Relaxed structures from a DFT study of SiH2(NEt2)2 adsorbed on bare Si(100), with buckled dimers (p(2×2))

They can include metastable forms and reference structures, such as a clean host or a free molecule. Learned potentials proposed many of the starting structures, and made any amorphous part.

A slab (C8H54N2Si113), relaxed in r2SCAN+rVV10 with the first 64 atoms held:
177
Lattice="15.3747 0 0 0 15.3747 0 0 0 33" pbc="T T F"
H 4.983 0.012 5.007
H 6.548 0.012 5.007
H 12.671 0.012 5.007
H 14.235 0.012 5.007
H 1.136 3.827 5
H 2.708 3.827 5
H 8.823 3.827 5
H 10.395 3.827 5
H 4.98 3.861 5
H 6.551 3.861 5
H 12.667 3.861 5
H 14.239 3.861 5
H 1.14 7.676 5.007
H 2.704 7.676 5.007
H 4.983 7.699 5.007
H 6.548 7.699 5.007
H 8.827 7.676 5.007
H 10.391 7.676 5.007
H 12.671 7.699 5.007
H 14.235 7.699 5.007
H 1.136 11.514 5
H 2.708 11.514 5
H 4.98 11.548 5
H 6.551 11.548 5
H 8.823 11.514 5
H 10.395 11.514 5
H 12.667 11.548 5
H 14.239 11.548 5
H 1.14 15.363 5.007
H 2.704 15.363 5.007
H 8.827 15.363 5.007
H 10.391 15.363 5.007
Si 0 0 5.929
Si 3.844 0 5.929
Si 7.687 0 5.929
Si 11.531 0 5.929
Si 0 3.844 5.929
Si 3.844 3.844 5.929
Si 7.687 3.844 5.929
Si 11.531 3.844 5.929
Si 0 7.687 5.929
Si 3.844 7.687 5.929
Si 7.687 7.687 5.929
Si 11.531 7.687 5.929
Si 0 11.531 5.929
Si 3.844 11.531 5.929
Si 7.687 11.531 5.929
Si 11.531 11.531 5.929
Si 0 1.922 7.287
Si 3.844 1.922 7.287
Si 7.687 1.922 7.287
Si 11.531 1.922 7.287
Si 0 5.766 7.287
Si 3.844 5.766 7.287
Si 7.687 5.766 7.287
Si 11.531 5.766 7.287
Si 0 9.609 7.287
Si 3.844 9.609 7.287
Si 7.687 9.609 7.287
Si 11.531 9.609 7.287
Si 0 13.453 7.287
Si 3.844 13.453 7.287
Si 7.687 13.453 7.287
Si 11.531 13.453 7.287
Si 5.757 1.946 8.639
Si 9.617 1.995 8.636
Si 1.923 5.746 8.645
Si 5.765 5.698 8.644
Si 13.452 5.703 8.634
Si 9.608 5.751 8.646
Si 5.761 9.625 8.642
Si 1.923 9.674 8.643
Si 9.616 9.671 8.632
Si 1.927 13.437 8.647
Si 5.764 13.402 8.645
Si 9.612 13.45 8.647
Si 13.448 13.385 8.644
Si 13.446 1.917 8.653
Si 1.929 1.969 8.655
Si 13.449 9.632 8.654
Si 1.946 0.01 9.933
Si 9.629 0.049 9.899
Si 1.921 7.717 9.899
Si 5.766 7.656 9.899
Si 9.611 7.722 9.898
Si 13.452 7.654 9.898
Si 13.411 15.322 9.925
Si 5.76 15.364 9.9
Si 5.766 3.815 10.106
Si 13.447 3.817 10.078
Si 1.925 3.867 10.1
Si 9.604 3.876 10.099
Si 5.76 11.506 10.089
Si 13.437 11.511 10.121
Si 1.919 11.561 10.102
Si 9.636 11.552 10.078
Si 7.693 0.092 11.168
Si -0.001 7.688 11.227
Si 3.844 7.683 11.224
Si 7.688 7.69 11.227
Si 11.531 7.686 11.227
Si 15.363 15.357 11.199
Si 3.871 0.005 11.283
Si 11.506 15.333 11.298
Si 7.706 11.511 11.443
Si 3.841 3.838 11.517
Si 7.687 3.83 11.516
Si 11.537 3.841 11.488
Si 15.362 3.853 11.482
Si 3.843 11.519 11.514
Si 15.372 11.533 11.512
Si 11.517 11.562 11.552
Si 7.752 13.601 12.533
Si 0.031 1.812 12.691
Si 7.578 5.864 12.749
Si 3.75 1.817 12.791
Si 7.766 1.814 12.78
Si 11.402 1.838 12.756
Si 3.951 5.869 12.762
Si 11.647 5.859 12.751
Si 15.266 5.867 12.758
Si 0.107 9.504 12.763
Si 3.733 9.494 12.763
Si 7.804 9.513 12.757
Si 11.426 9.506 12.758
Si 3.895 13.524 12.819
Si 15.248 13.563 12.754
Si 11.525 13.568 12.879
Si 13.396 0.937 13.469
Si 9.614 6.725 13.478
Si 1.92 6.751 13.493
Si 5.772 8.628 13.491
Si 13.452 8.617 13.493
Si 1.873 14.477 13.518
Si 5.756 1.162 13.859
Si 5.928 14.182 13.858
Si 9.499 14.286 13.952
Si 1.835 1.333 14.126
Si 9.605 1.327 14.214
Si 5.772 6.401 14.215
Si 13.452 6.392 14.216
Si 9.616 8.943 14.206
Si 1.919 8.975 14.224
Si 13.445 14.1 14.202
H 7.867 12.034 14.652
H 9.43 11.638 15.331
H 3.857 0.353 15.519
C 8.506 12.193 15.526
N 8.808 13.649 15.585
H 8.101 0.587 15.656
N 5.784 1.153 15.747
H 7.333 2.554 15.764
Si 7.07 14.888 15.818
H 5.725 3.252 15.947
H 11.532 13.183 16.035
C 4.413 0.898 16.286
C 6.372 2.424 16.267
H 3.906 1.863 16.389
H 7.652 10.558 16.587
C 7.808 11.627 16.749
H 9.922 15.05 16.662
C 9.654 13.995 16.769
H 6.834 12.091 16.91
C 10.904 13.15 16.928
H 10.676 12.107 17.15
H 6.875 14.486 17.229
H 4.59 14.424 17.412
C 4.309 0.091 17.571
H 8.398 11.738 17.659
H 9.032 13.913 17.665
C 6.58 2.48 17.768
H 11.499 13.545 17.754
H 3.264 0.103 17.888
H 7.133 3.388 18.009
H 7.162 1.627 18.122
H 5.638 2.514 18.314
H 4.916 0.485 18.383

A slab (C8H54N2Si113), relaxed in r2SCAN+rVV10 with the first 64 atoms held:
177
Lattice="15.3747 0 0 0 15.3747 0 0 0 33" pbc="T T F"
H 4.983 0.012 5.007
H 6.548 0.012 5.007
H 12.671 0.012 5.007
H 14.235 0.012 5.007
H 1.136 3.827 5
H 2.708 3.827 5
H 8.823 3.827 5
H 10.395 3.827 5
H 4.98 3.861 5
H 6.551 3.861 5
H 12.667 3.861 5
H 14.239 3.861 5
H 1.14 7.676 5.007
H 2.704 7.676 5.007
H 4.983 7.699 5.007
H 6.548 7.699 5.007
H 8.827 7.676 5.007
H 10.391 7.676 5.007
H 12.671 7.699 5.007
H 14.235 7.699 5.007
H 1.136 11.514 5
H 2.708 11.514 5
H 4.98 11.548 5
H 6.551 11.548 5
H 8.823 11.514 5
H 10.395 11.514 5
H 12.667 11.548 5
H 14.239 11.548 5
H 1.14 15.363 5.007
H 2.704 15.363 5.007
H 8.827 15.363 5.007
H 10.391 15.363 5.007
Si 0 0 5.929
Si 3.844 0 5.929
Si 7.687 0 5.929
Si 11.531 0 5.929
Si 0 3.844 5.929
Si 3.844 3.844 5.929
Si 7.687 3.844 5.929
Si 11.531 3.844 5.929
Si 0 7.687 5.929
Si 3.844 7.687 5.929
Si 7.687 7.687 5.929
Si 11.531 7.687 5.929
Si 0 11.531 5.929
Si 3.844 11.531 5.929
Si 7.687 11.531 5.929
Si 11.531 11.531 5.929
Si 0 1.922 7.287
Si 3.844 1.922 7.287
Si 7.687 1.922 7.287
Si 11.531 1.922 7.287
Si 0 5.766 7.287
Si 3.844 5.766 7.287
Si 7.687 5.766 7.287
Si 11.531 5.766 7.287
Si 0 9.609 7.287
Si 3.844 9.609 7.287
Si 7.687 9.609 7.287
Si 11.531 9.609 7.287
Si 0 13.453 7.287
Si 3.844 13.453 7.287
Si 7.687 13.453 7.287
Si 11.531 13.453 7.287
Si 13.454 1.94 8.637
Si 1.923 1.985 8.646
Si 9.607 1.981 8.647
Si 5.765 5.692 8.647
Si 13.453 5.704 8.636
Si 5.766 9.625 8.645
Si 13.453 9.624 8.646
Si 1.919 9.678 8.636
Si 9.609 9.676 8.639
Si 5.765 13.391 8.643
Si 9.609 13.444 8.644
Si 13.454 13.384 8.635
Si 1.923 13.454 8.649
Si 5.767 1.931 8.651
Si 1.926 5.743 8.652
Si 9.606 5.743 8.65
Si 1.946 0.042 9.924
Si 9.598 0.029 9.914
Si 1.918 7.723 9.892
Si 5.765 7.653 9.897
Si 9.608 7.72 9.896
Si 13.451 7.654 9.901
Si 5.771 15.339 9.913
Si 13.461 15.343 9.88
Si 5.767 3.807 10.113
Si 13.455 3.821 10.088
Si 1.938 3.863 10.117
Si 9.595 3.863 10.113
Si 5.764 11.503 10.097
Si 13.45 11.502 10.099
Si 1.91 11.566 10.086
Si 9.61 11.565 10.091
Si 0 7.692 11.227
Si 3.839 7.697 11.217
Si 7.687 7.693 11.226
Si 11.527 7.692 11.227
Si 11.544 15.367 11.201
Si 15.373 15.372 11.214
Si 3.866 0.026 11.26
Si 7.685 0.001 11.25
Si 3.86 3.806 11.546
Si 7.676 3.809 11.541
Si 11.536 3.853 11.492
Si 15.372 3.851 11.498
Si 3.825 11.541 11.484
Si 7.693 11.544 11.498
Si 11.528 11.54 11.503
Si 15.37 11.541 11.506
Si 0.096 1.824 12.738
Si 11.461 1.818 12.715
Si 3.931 5.872 12.737
Si 3.712 9.525 12.741
Si 7.807 9.522 12.747
Si 3.93 13.552 12.741
Si 11.63 13.57 12.748
Si 3.841 1.776 12.836
Si 7.737 1.76 12.798
Si 7.578 5.87 12.756
Si 11.63 5.872 12.761
Si 15.259 5.872 12.762
Si 0.101 9.512 12.759
Si 11.418 9.513 12.758
Si 7.558 13.549 12.773
Si 15.251 13.568 12.759
Si 13.464 0.924 13.486
Si 1.911 6.76 13.49
Si 9.602 6.759 13.498
Si 13.446 8.627 13.491
Si 5.756 8.693 13.462
Si 1.913 14.44 13.48
Si 9.59 14.438 13.48
Si 5.81 1.009 13.994
Si 9.654 1.294 14.138
Si 5.743 6.473 14.15
Si 1.908 1.291 14.156
Si 13.444 6.402 14.218
Si 1.916 8.986 14.218
Si 9.607 8.991 14.223
Si 5.726 13.966 14.228
Si 13.439 14.078 14.225
H 6.643 3.701 14.511
H 4.297 3.786 15.469
Si 5.742 3.555 15.669
N 5.823 1.688 15.83
H 3.747 1.399 15.951
H 7.918 1.839 16.008
H 7.616 14.748 15.999
H 7.835 6.566 16.246
H 8.29 4.084 16.304
H 4.703 0.018 16.461
C 4.625 1.106 16.533
C 7.1 1.405 16.593
C 7.422 15.334 16.898
N 6.356 4.373 17.019
C 7.803 4.594 17.141
C 8.222 6.056 17.131
H 9.311 6.124 17.122
H 7.034 1.974 17.522
H 6.637 14.834 17.464
H 8.334 15.324 17.498
H 4.463 4.877 17.711
H 5.603 6.199 17.74
C 5.504 5.125 17.938
C 4.444 1.54 17.973
H 8.179 4.106 18.05
H 7.867 6.596 18.01
H 4.336 2.621 18.065
H 3.525 1.086 18.347
H 5.26 1.218 18.62
C 5.796 4.839 19.404
H 5.701 3.775 19.627
H 6.804 5.151 19.678
H 5.098 5.387 20.038

A slab (C8H54N2Si113), relaxed in r2SCAN+rVV10 with the first 64 atoms held:
177
Lattice="15.3747 0 0 0 15.3747 0 0 0 33" pbc="T T F"
H 4.983 0.012 5.007
H 6.548 0.012 5.007
H 12.671 0.012 5.007
H 14.235 0.012 5.007
H 1.136 3.827 5
H 2.708 3.827 5
H 8.823 3.827 5
H 10.395 3.827 5
H 4.98 3.861 5
H 6.551 3.861 5
H 12.667 3.861 5
H 14.239 3.861 5
H 1.14 7.676 5.007
H 2.704 7.676 5.007
H 4.983 7.699 5.007
H 6.548 7.699 5.007
H 8.827 7.676 5.007
H 10.391 7.676 5.007
H 12.671 7.699 5.007
H 14.235 7.699 5.007
H 1.136 11.514 5
H 2.708 11.514 5
H 4.98 11.548 5
H 6.551 11.548 5
H 8.823 11.514 5
H 10.395 11.514 5
H 12.667 11.548 5
H 14.239 11.548 5
H 1.14 15.363 5.007
H 2.704 15.363 5.007
H 8.827 15.363 5.007
H 10.391 15.363 5.007
Si 0 0 5.929
Si 3.844 0 5.929
Si 7.687 0 5.929
Si 11.531 0 5.929
Si 0 3.844 5.929
Si 3.844 3.844 5.929
Si 7.687 3.844 5.929
Si 11.531 3.844 5.929
Si 0 7.687 5.929
Si 3.844 7.687 5.929
Si 7.687 7.687 5.929
Si 11.531 7.687 5.929
Si 0 11.531 5.929
Si 3.844 11.531 5.929
Si 7.687 11.531 5.929
Si 11.531 11.531 5.929
Si 0 1.922 7.287
Si 3.844 1.922 7.287
Si 7.687 1.922 7.287
Si 11.531 1.922 7.287
Si 0 5.766 7.287
Si 3.844 5.766 7.287
Si 7.687 5.766 7.287
Si 11.531 5.766 7.287
Si 0 9.609 7.287
Si 3.844 9.609 7.287
Si 7.687 9.609 7.287
Si 11.531 9.609 7.287
Si 0 13.453 7.287
Si 3.844 13.453 7.287
Si 7.687 13.453 7.287
Si 11.531 13.453 7.287
Si 5.767 1.939 8.641
Si 13.452 1.946 8.643
Si 1.921 1.971 8.648
Si 1.919 5.744 8.647
Si 5.769 5.711 8.634
Si 9.61 5.743 8.65
Si 13.453 5.701 8.639
Si 5.766 9.63 8.645
Si 13.451 9.629 8.647
Si 1.923 9.671 8.639
Si 9.607 9.675 8.641
Si 1.922 13.427 8.637
Si 5.765 13.392 8.643
Si 9.606 13.445 8.65
Si 13.457 13.406 8.648
Si 9.611 1.976 8.653
Si 1.899 0.007 9.904
Si 9.625 0.026 9.932
Si 1.918 7.717 9.899
Si 5.766 7.66 9.9
Si 9.608 7.718 9.898
Si 13.448 7.656 9.897
Si 5.765 15.35 9.903
Si 13.454 15.365 9.912
Si 5.783 3.827 10.08
Si 13.448 3.824 10.1
Si 1.905 3.862 10.102
Si 9.628 3.865 10.112
Si 5.769 11.506 10.104
Si 13.446 11.513 10.096
Si 1.925 11.553 10.095
Si 9.609 11.562 10.096
Si 15.368 0.025 11.243
Si 3.841 7.692 11.223
Si 7.686 7.69 11.227
Si 11.527 7.683 11.227
Si 15.37 7.69 11.225
Si 3.828 15.33 11.199
Si 7.681 15.369 11.245
Si 11.55 0.038 11.254
Si 11.544 3.813 11.534
Si 15.362 3.83 11.519
Si 3.856 3.88 11.462
Si 7.693 3.851 11.502
Si 3.848 11.532 11.51
Si 7.691 11.535 11.513
Si 11.525 11.548 11.506
Si 15.372 11.535 11.492
Si 3.86 1.834 12.656
Si 11.423 9.509 12.743
Si 15.299 13.575 12.713
Si 7.828 1.838 12.774
Si 11.584 1.788 12.796
Si 15.238 1.804 12.781
Si 3.953 5.878 12.76
Si 7.587 5.875 12.76
Si 11.645 5.861 12.76
Si 15.256 5.87 12.757
Si 0.104 9.512 12.752
Si 3.74 9.504 12.761
Si 7.799 9.506 12.766
Si 3.948 13.568 12.751
Si 7.587 13.554 12.785
Si 11.61 13.575 12.762
Si 5.838 0.879 13.452
Si 1.912 6.754 13.484
Si 9.622 6.754 13.494
Si 5.77 8.619 13.499
Si 13.449 8.63 13.489
Si 9.601 14.484 13.48
Si 1.917 1.131 13.771
Si 1.923 14.118 13.819
Si 13.497 14.331 14.061
Si 9.67 1.323 14.156
Si 13.414 1.37 14.245
Si 5.77 6.391 14.223
Si 13.451 6.405 14.225
Si 1.918 8.979 14.212
Si 9.62 8.982 14.216
Si 5.758 14.053 14.222
H 14.634 11.919 14.831
H 1.076 3.657 14.877
H 12.248 11.235 15.324
H 3.608 2.725 15.638
N 13.689 13.594 15.62
N 2.088 1.254 15.722
H 4.177 1.067 15.765
C 14.136 12.215 15.762
H 0.03 1.619 15.974
C 1.016 3.523 15.962
Si 1.928 14.78 16.048
C 3.436 1.773 16.149
H 13.457 10.192 16.1
C 13.04 11.204 16.077
H 11.238 14.883 16.211
C 0.969 2.056 16.33
H 0.092 4.003 16.289
H 1.855 4.05 16.419
H 14.904 12.172 16.549
C 13.194 14.219 16.846
H 11.241 13.252 16.894
H 3.11 14.449 16.882
H 0.693 14.663 16.859
H 13.562 15.251 16.888
C 11.677 14.248 16.984
H 12.586 11.39 17.052
H 1.002 1.916 17.413
C 3.601 1.93 17.648
H 13.642 13.685 17.691
H 4.644 2.172 17.854
H 11.389 14.668 17.951
H 2.989 2.735 18.052
H 3.364 1.008 18.18

The free adsorbate (C8H22N2Si), relaxed in r2SCAN+rVV10:
33
C8H22N2Si
Si 0.8 0.858 0.423
H 1.641 1.821 -0.346
H 1.167 0.937 1.861
C -1.655 3.656 -0.464
C -1.079 2.346 -0.991
N -0.795 1.376 0.06
C -1.973 0.644 0.515
C -1.827 0.069 1.913
H -2.569 3.489 0.109
H -0.934 4.148 0.19
H -1.896 4.332 -1.287
H -1.774 1.901 -1.718
H -0.156 2.558 -1.535
H -2.829 1.327 0.505
H -2.218 -0.165 -0.193
H -1.624 0.859 2.637
H -1.014 -0.658 1.963
H -2.747 -0.44 2.205
C 3.217 -2.013 0.291
C 1.834 -1.699 0.852
N 1.042 -0.797 0.031
C 0.701 -1.263 -1.307
C -0.086 -2.568 -1.32
H 3.79 -1.096 0.142
H 3.155 -2.531 -0.667
H 3.771 -2.657 0.978
H 1.287 -2.638 1.011
H 1.94 -1.239 1.838
H 0.097 -0.481 -1.779
H 1.599 -1.375 -1.932
H 0.513 -3.407 -0.964
H -0.971 -2.49 -0.685
H -0.408 -2.803 -2.335
